Relaxed structures: I41md NbAs(001) on I-4 BPO4(100)

7 cells of NbAs(001) on 3 of BPO4(100), with [2-10] along [011]; the film is strained by +4.9% and −1.9% in the plane and −1.1% along its normal. The learned potential PET-MAD placed the film on the substrate, for up to three pairs of terminations. DFT then relaxed up to 6 Å on each side of the interface, with the rest of the substrate held and the rest of the film rigid, and the same atoms of each slab alone.

The interface (28 As, 27 B, 28 Nb, 108 O and 27 P atoms), relaxed in r2SCAN+rVV10:
218
Lattice="4.3084 6.6485 0 -8.6168 6.6485 0 0 0 44.8" pbc="T T F"
O -1.537 2.576 7.065
O -5.845 9.225 7.065
O -1.537 9.225 7.065
O -7.691 7.532 7.67
O -3.383 7.532 7.67
O 0.926 7.532 7.67
P -2.148 1.774 8.1
P -6.456 8.423 8.1
P -2.148 8.423 8.1
B 0.087 0.277 8.558
B -4.221 6.925 8.558
B 0.087 6.925 8.558
O -5.503 7.295 8.761
O -1.195 7.295 8.761
O 3.114 7.295 8.761
O -3.719 5.855 9.288
O 0.59 5.855 9.288
O -3.719 12.504 9.288
O -2.752 2.471 9.367
O 1.556 2.471 9.367
O -2.752 9.119 9.367
O -1.123 4.144 9.777
O -5.431 10.792 9.777
O -1.122 10.792 9.777
B -2.16 3.299 10.371
P -4.329 4.974 10.414
P -0.021 4.974 10.414
B -6.468 9.948 10.371
B -2.16 9.948 10.371
P -4.329 11.622 10.414
O -3.195 4.141 10.999
O 1.113 4.141 10.999
O -3.195 10.789 10.999
O -1.534 2.506 11.446
O -5.842 9.154 11.446
O -1.534 9.154 11.446
O -4.931 5.829 11.53
O -0.622 5.829 11.53
O 3.686 5.829 11.53
O -7.58 7.464 11.945
O -3.272 7.464 11.945
O 1.037 7.464 11.945
B 0 0 12.572
P -2.154 1.666 12.563
B -4.309 6.649 12.572
B -0.001 6.649 12.572
P -6.462 8.314 12.563
P -2.154 8.314 12.563
O -1.042 0.819 13.19
O -5.35 7.468 13.19
O -1.042 7.468 13.19
O -3.689 5.83 13.612
O 0.619 5.83 13.612
O -3.689 12.478 13.612
O -2.774 2.505 13.683
O 1.535 2.505 13.683
O -2.774 9.154 13.683
O -1.113 4.143 14.105
O -5.421 10.792 14.105
O -1.113 10.792 14.105
B -2.154 3.324 14.725
B 2.154 3.324 14.725
P -4.308 4.986 14.725
P 0 4.986 14.725
B -2.154 9.973 14.725
P -4.308 11.635 14.725
O -3.196 4.143 15.344
O 1.113 4.143 15.344
O -3.196 10.792 15.344
O -1.535 2.505 15.766
O -4.928 5.83 15.837
O -0.619 5.829 15.837
O 3.689 5.829 15.837
O -5.843 9.154 15.766
O -1.535 9.154 15.766
O -7.575 7.468 16.26
O -3.267 7.467 16.26
O 1.042 7.467 16.26
B 0 0 16.879
P -2.154 1.662 16.879
B -4.308 6.649 16.879
B 0 6.648 16.879
P -6.463 8.311 16.879
P -2.154 8.311 16.879
O -1.042 0.819 17.498
O -5.35 7.468 17.498
O -1.042 7.468 17.498
O -3.689 5.83 17.92
O 0.619 5.83 17.92
O -3.689 12.478 17.92
O -2.774 2.505 17.992
O 1.535 2.505 17.992
O -2.774 9.154 17.992
O -1.113 4.143 18.414
O -5.421 10.792 18.414
O -1.113 10.792 18.414
B -2.154 3.324 19.033
B 2.154 3.324 19.033
P -4.308 4.986 19.033
P 0 4.986 19.033
B -2.154 9.973 19.033
P -4.308 11.635 19.033
O -3.196 4.143 19.652
O 1.113 4.143 19.652
O -3.196 10.792 19.652
O -1.535 2.505 20.074
O -4.928 5.83 20.146
O -0.619 5.829 20.146
O 3.689 5.829 20.146
O -5.843 9.154 20.074
O -1.535 9.154 20.074
O -7.575 7.468 20.568
O -3.267 7.467 20.568
O 1.042 7.467 20.568
P -2.153 1.663 21.189
B -8.611 6.645 21.2
B -4.317 6.648 21.215
B -0.012 6.665 21.181
P -6.47 8.322 21.187
P -2.166 8.32 21.178
O -1.042 0.82 21.814
O -5.359 7.481 21.817
O -1.049 7.479 21.811
O -2.81 9.21 22.233
O -2.789 2.516 22.291
O 1.522 2.57 22.26
O -3.722 5.873 22.312
O 0.601 5.862 22.255
O -3.677 12.512 22.262
O -1.125 4.156 22.749
O -5.436 10.883 22.723
O -1.1 10.807 22.751
B -2.173 3.31 23.349
B 2.175 3.364 23.3
P 0.004 4.981 23.346
B -2.16 9.97 23.292
P -4.322 5.003 23.442
P -4.284 11.659 23.39
O -3.177 10.762 23.946
O -3.182 4.121 23.989
O 1.115 4.156 23.976
O -1.566 9.004 24.222
O -1.53 2.428 24.331
O -5.808 9.151 24.268
O -0.625 5.83 24.513
O -4.921 5.726 24.645
O -4.834 12.433 24.579
O 1.159 7.285 24.94
O -7.552 7.485 24.897
O -3.221 7.266 25.036
B -0.104 6.885 25.233
P -6.465 8.416 25.439
P -2.248 8.355 25.434
P -2.12 1.689 25.535
B -8.492 6.604 25.645
B -4.301 6.492 25.817
O -5.343 7.587 26.139
O -0.958 7.606 26.078
O -0.995 0.832 26.159
O -2.801 9.394 26.34
O 1.71 2.714 26.546
O -2.753 2.565 26.552
Nb 4.014 6.3 28.029
Nb -4.037 5.506 28.155
Nb -5.893 8.26 28.208
Nb -2.749 10.209 28.24
Nb 0.979 4.273 28.374
Nb -0.894 7.384 28.487
Nb -2.183 2.568 28.675
As -1.518 4.979 28.984
As 1.556 6.697 28.998
As -6.481 5.913 29.075
As -3.415 7.81 29.092
As -0.367 9.81 29.102
As -5.155 10.631 29.094
As 0.302 1.923 29.163
Nb 1.851 3.038 31.027
Nb 0.001 5.882 30.999
Nb -4.934 6.854 31.031
Nb -1.86 8.74 31.026
Nb -3.681 11.572 31.049
Nb -1.262 1.112 31.073
Nb -3.071 3.981 31.064
As -0.619 3.507 31.996
As -5.537 4.473 31.994
As 2.451 5.389 31.991
As -2.461 6.364 31.984
As -7.388 7.304 32.002
As 0.598 8.252 31.997
As -4.313 9.209 32.001
Nb 0.304 2.083 33.976
Nb -1.543 4.932 33.976
Nb -6.467 5.882 33.976
Nb 1.535 6.832 33.976
Nb -3.389 7.782 33.976
Nb -0.312 9.681 33.976
Nb -5.236 10.631 33.976
As -2.158 2.558 34.909
As 0.919 4.457 34.909
As -4.005 5.407 34.909
As 3.997 6.357 34.909
As -0.927 7.306 34.909
As -5.851 8.256 34.909
As -2.774 10.156 34.909
Nb -0.618 3.514 36.872
Nb -5.542 4.463 36.872
Nb 2.46 5.413 36.872
Nb -2.464 6.363 36.872
Nb -7.388 7.313 36.872
Nb 0.613 8.262 36.872
Nb -4.311 9.212 36.872
As -1.238 1.137 37.803
As 1.84 3.036 37.803
As -3.084 3.986 37.803
As -0.006 5.885 37.803
As -4.93 6.835 37.803
As -1.853 8.735 37.803
As -3.7 11.584 37.803

The strained slab of I41md NbAs(001) alone (28 As and 28 Nb atoms), relaxed in r2SCAN+rVV10:
56
Lattice="4.3084 6.6485 0 -8.6168 6.6485 0 0 0 22.4" pbc="T T F"
Nb 0.883 4.449 6.549
Nb -4.041 5.4 6.55
Nb -0.964 7.3 6.549
Nb -5.887 8.248 6.549
Nb -2.81 10.149 6.549
Nb -2.194 2.551 6.551
Nb 3.96 6.348 6.551
As 0.268 2.074 7.009
As -1.579 4.925 7.009
As -6.503 5.874 7.012
As 1.498 6.823 7.008
As -3.425 7.774 7.012
As -0.348 9.674 7.011
As -5.272 10.622 7.011
Nb -1.263 1.112 9.041
Nb 1.814 3.012 9.042
Nb -3.11 3.962 9.042
Nb -0.032 5.861 9.042
Nb -4.956 6.811 9.043
Nb -1.879 8.711 9.043
Nb -3.725 11.56 9.042
As -0.649 3.488 10.019
As -5.572 4.438 10.019
As 2.429 5.388 10.019
As -2.495 6.338 10.019
As -7.419 7.287 10.019
As 0.583 8.237 10.019
As -4.342 9.187 10.019
Nb 0.275 2.063 12.007
Nb -1.571 4.913 12.007
Nb -6.495 5.862 12.007
Nb 1.506 6.812 12.007
Nb -3.417 7.762 12.007
Nb -0.34 9.661 12.007
Nb -5.264 10.611 12.007
As -2.186 2.538 12.94
As 0.891 4.437 12.94
As -4.033 5.387 12.94
As 3.969 6.337 12.94
As -0.955 7.287 12.94
As -5.879 8.236 12.94
As -2.802 10.136 12.94
Nb -0.646 3.494 14.903
Nb -5.57 4.444 14.903
Nb 2.431 5.393 14.903
Nb -2.493 6.343 14.903
Nb -7.416 7.293 14.903
Nb 0.585 8.243 14.903
Nb -4.339 9.193 14.903
As -1.266 1.117 15.834
As 1.812 3.016 15.834
As -3.112 3.966 15.834
As -0.035 5.866 15.834
As -4.959 6.815 15.834
As -1.881 8.715 15.834
As -3.728 11.564 15.834
